Relaxed point defects in Ba2InO (Cmcm)

Each is one defect in a periodic cell, named by the atoms that it adds and removes. Nearby atoms may have rearranged, and its site needn't be the most stable one. Unless it was free, the lattice is the bulk crystal's, which may come from another functional.

One In vacancy (Ba24In11O12), relaxed in r2SCAN+rVV10:
47
Lattice="0 0 10.7526 6.0296 -10.6384 0 24.1183 -21.2768 0" pbc="T T T"
Ba 26.179 -25.771 1.344
In 22.569 -22.185 1.344
Ba 19.974 -19.995 1.344
O 18.089 -16.577 1.344
O 13.786 -16.485 1.344
Ba 16.028 -15.133 1.344
Ba 12.059 -14.652 1.344
In 7.579 -11.547 1.344
Ba 10.174 -9.357 1.344
Ba 6.03 -8.117 1.344
O 4.303 -5.846 1.344
Ba 18.089 -16.942 3.938
O 26.124 -25.803 4.047
In 22.424 -20.444 4.025
Ba 14.023 -16.746 3.96
O 16.083 -15.165 4.047
O 12.059 -14.946 4.038
In 7.724 -9.805 4.025
Ba 4.065 -6.108 3.96
Ba 24.118 -23.747 4.07
In 18.089 -20.561 4.213
Ba 9.959 -12.794 4.18
Ba 14.159 -12.794 4.18
Ba 26.107 -25.868 6.72
In 22.456 -22.141 6.72
Ba 15.996 -19.123 6.72
Ba 20.182 -19.123 6.72
O 18.089 -16.866 6.72
O 14.029 -16.806 6.72
Ba 16.1 -15.229 6.72
Ba 12.059 -15.093 6.72
In 7.692 -11.502 6.72
In 12.059 -11.5 6.72
Ba 6.03 -8.268 6.72
O 4.059 -6.168 6.72
In 18.089 -20.561 9.228
Ba 9.959 -12.794 9.261
Ba 14.159 -12.794 9.261
O 26.124 -25.803 9.393
Ba 24.118 -23.747 9.371
In 22.424 -20.444 9.416
O 16.083 -15.165 9.393
O 12.059 -14.946 9.402
In 7.724 -9.805 9.416
Ba 18.089 -16.942 9.502
Ba 14.023 -16.746 9.481
Ba 4.065 -6.108 9.481
